Relaxed point defects in CaYGaO4 (Pnma)

Each is one defect in a periodic cell, named by the atoms that it adds and removes. Nearby atoms may have rearranged, and its site needn't be the most stable one. Unless it was free, the lattice is the bulk crystal's, which may come from another functional.

One interstitial H atom (Ca16Ga16HO64Y16, charge +1), loosely relaxed in r2SCAN+rVV10:
113
Lattice="0 -6.5384 -10.5475 0 6.5384 -10.5475 11.3175 -6.5384 0" pbc="T T T"
O 4.48 -1.678 -19.552
Ca 5.697 -3.284 -18.45
Y 8.811 -4.913 -18.435
Y 2.525 -1.801 -18.354
O 0.584 -1.655 -17.364
O 6.817 -4.923 -17.306
O 9.398 -3.067 -17.264
O 9.393 -6.745 -17.242
O 3.777 -3.097 -16.989
O 3.724 -0.231 -17.033
O 1.17 1.58 -17.024
O 6.278 -1.632 -16.927
Ga 4.6 -1.629 -16.124
Ca 11.316 -3.295 -15.85
Ca 11.314 -6.551 -15.826
Y 3.154 -4.928 -15.808
Y 8.185 -1.628 -15.812
Ga 6.765 -4.912 -15.501
O 10.174 -8.178 -14.681
O 5.069 -4.888 -14.706
O 7.562 -6.346 -14.577
O 7.608 -3.478 -14.619
O 1.928 -3.473 -14.39
O 1.92 0.221 -14.419
O 10.711 -4.912 -14.288
O 4.534 -1.601 -14.328
Ga 1.106 -4.901 -13.477
Ga 1.088 1.641 -13.501
Ca 5.647 -6.517 -13.164
Y 8.807 -4.915 -13.163
Ca 5.719 -3.213 -13.211
Y 2.51 -1.598 -13.242
Ca 5.665 0.042 -13.2
Ga 10.217 -8.174 -12.878
Ga 10.188 -1.666 -12.889
O 0.604 -1.631 -12.103
O 0.565 4.906 -12.092
O 9.394 -9.606 -11.969
O 9.38 -6.753 -11.97
O 6.775 -4.883 -12.038
O 9.376 -3.082 -11.96
O 9.351 -0.223 -12.001
O 6.801 1.665 -12.042
O 3.783 -2.968 -11.824
O 3.729 -0.158 -11.79
O 3.724 3.475 -11.759
O 1.167 -4.881 -11.664
O 1.135 1.65 -11.696
O 6.213 -8.131 -11.609
O 6.275 -1.58 -11.65
O 3.54 -6.764 -11.531
Ga 4.59 -1.538 -10.872
Ga 4.535 -8.199 -10.808
Y 3.225 -4.667 -10.658
Ca 11.299 -9.792 -10.564
Ca 11.311 -6.53 -10.561
Y 3.142 1.64 -10.563
Y 8.162 -8.174 -10.528
Ca 11.313 -3.265 -10.53
Y 8.163 -1.647 -10.519
Ga 6.765 -4.907 -10.232
Ga 6.765 1.628 -10.237
H 2.442 -6.754 -10.027
O 5.051 -4.89 -9.466
O 5.065 1.624 -9.457
O 10.175 -8.172 -9.416
O 10.173 -1.618 -9.408
O 7.597 -10.019 -9.333
O 7.577 -6.339 -9.33
O 7.581 -3.477 -9.326
O 7.595 0.203 -9.329
O 1.908 -6.512 -9.198
O 1.981 -3.525 -9.148
O 4.513 -1.641 -9.072
O 1.92 0.18 -9.133
O 1.925 3.026 -9.106
O 10.753 -11.471 -9.02
O 10.713 -4.913 -8.997
Ga 1.109 -4.899 -8.261
Ga 1.086 1.593 -8.213
Ca 5.636 -6.543 -7.923
Y 8.8 -4.912 -7.884
Ca 5.663 -3.264 -7.902
Y 2.524 -1.623 -7.918
Ca 5.661 -0.005 -7.901
Ga 10.22 -8.168 -7.611
Ga 10.203 -1.644 -7.602
O 6.786 -4.912 -6.78
O 0.605 -1.653 -6.838
O 9.41 -6.742 -6.691
O 9.374 -3.067 -6.695
O 3.724 -3.064 -6.483
O 3.723 -0.218 -6.481
O 1.154 1.63 -6.407
O 6.241 -1.638 -6.342
Ga 4.546 -1.643 -5.557
Y 3.155 -4.913 -5.295
Ca 11.291 -3.293 -5.263
Ca 0.02 -0.019 -5.262
Y 8.163 -1.629 -5.25
Ga 6.758 -4.888 -4.977
O 5.061 -4.871 -4.194
O 10.19 -8.198 -4.146
O 7.583 -6.323 -4.077
O 7.585 -3.466 -4.061
O 1.913 -3.471 -3.869
O 1.944 0.203 -3.816
O 10.728 -4.925 -3.706
O 4.49 -1.601 -3.746
Y 8.791 -4.898 -2.635
Ca 5.656 -3.245 -2.633
Y 2.477 -1.661 -2.637
Ca 11.206 -6.516 -0.08

One interstitial H atom (Ca16Ga16HO64Y16, charge -1), loosely relaxed in r2SCAN+rVV10:
113
Lattice="0 -6.5384 -10.5475 0 6.5384 -10.5475 11.3175 -6.5384 0" pbc="T T T"
Ca 11.301 -6.518 -21.058
Ca 5.693 -3.274 -18.468
Y 2.499 -1.649 -18.491
Y 8.892 -4.903 -18.446
O 0.591 -1.654 -17.362
O 6.846 -4.903 -17.325
O 9.371 -6.766 -17.24
O 9.372 -3.038 -17.243
O 3.764 -3.14 -17.061
O 3.689 -0.339 -16.986
O 6.249 -1.637 -16.919
O 0.984 1.634 -16.905
Ga 4.558 -1.72 -16.115
Ca 11.295 -6.555 -15.798
Y 3.149 -4.905 -15.839
Ca 11.295 -3.253 -15.802
Y 8.156 -1.624 -15.809
Ga 6.776 -4.902 -15.522
O 10.149 -8.201 -14.667
O 5.078 -4.902 -14.735
O 7.598 -6.332 -14.609
O 7.598 -3.473 -14.609
O 1.911 -3.475 -14.403
O 1.934 0.192 -14.417
O 4.524 -1.682 -14.31
O 10.733 -4.903 -14.25
Ga 1.087 -4.906 -13.494
Ga 1.143 1.637 -13.518
Ca 5.673 -6.526 -13.169
Y 8.824 -4.903 -13.168
Ca 5.672 -3.28 -13.167
Y 2.499 -1.638 -13.211
Ca 5.618 0.005 -13.208
Ga 10.201 -8.197 -12.862
Ga 10.205 -1.612 -12.866
O 0.584 -1.65 -12.099
O 6.771 1.635 -12.059
O 0.586 4.92 -12.1
O 9.358 -9.617 -11.963
O 9.384 -6.753 -11.968
O 6.84 -4.904 -12.047
O 9.385 -3.053 -11.969
O 9.362 -0.192 -11.967
O 3.737 -6.731 -11.776
O 3.737 -3.072 -11.772
O 3.714 -0.207 -11.767
O 3.714 3.481 -11.765
O 1.131 -4.904 -11.695
O 1.154 1.636 -11.703
O 6.248 -8.185 -11.641
O 6.249 -1.62 -11.642
Ga 4.545 -8.163 -10.865
Ga 4.547 -1.638 -10.865
Ca 0.007 -0.006 -10.561
Y 3.151 1.636 -10.562
Ca 0.006 3.277 -10.559
Ca 11.302 -9.829 -10.511
Y 8.16 -8.169 -10.523
Y 3.135 -4.903 -10.544
Y 8.161 -1.638 -10.525
Ga 6.781 1.633 -10.25
Ga 6.786 -4.905 -10.243
O 5.087 -4.905 -9.528
O 5.081 1.635 -9.474
O 10.163 -8.158 -9.405
O 10.161 -1.65 -9.402
O 7.622 -10.026 -9.345
O 7.576 -6.34 -9.318
O 7.576 -3.467 -9.32
O 7.625 0.216 -9.344
O 1.886 -6.449 -9.227
O 1.886 -3.357 -9.227
O 4.523 -8.189 -9.059
O 4.525 -1.617 -9.06
O 1.92 0.217 -9.136
O 1.918 3.05 -9.133
O 10.703 -4.905 -9.011
O 10.845 -11.442 -8.912
Ga 1.36 -4.903 -8.164
Ga 1.082 1.632 -8.224
Ca 5.567 -6.514 -7.903
Y 8.786 -4.902 -7.887
Ca 5.566 -3.294 -7.906
Y 2.502 -1.62 -7.944
Ca 5.694 0.005 -7.921
H 3.102 -4.905 -7.735
Ga 10.217 -8.162 -7.6
Ga 10.214 -1.644 -7.597
O 6.766 -4.903 -6.782
O 0.593 -1.614 -6.816
O 9.386 -6.73 -6.692
O 9.384 -3.076 -6.689
O 3.766 -0.129 -6.514
O 3.69 -2.932 -6.44
O 6.25 -1.634 -6.373
O 1.13 1.634 -6.419
Ga 4.56 -1.551 -5.57
Y 3.109 -4.904 -5.47
Ca 11.308 -6.533 -5.272
Ca 11.307 -3.276 -5.272
Y 8.155 -1.642 -5.26
Ga 6.713 -4.901 -4.975
O 5.007 -4.902 -4.226
O 10.149 -8.146 -4.123
O 7.552 -6.326 -4.069
O 7.551 -3.479 -4.068
O 1.935 -3.459 -3.872
O 1.911 0.203 -3.858
O 4.526 -1.586 -3.765
O 10.703 -4.905 -3.725
Ca 5.617 -3.273 -2.659
Y 2.5 -1.631 -2.666
Y 8.779 -4.904 -2.629
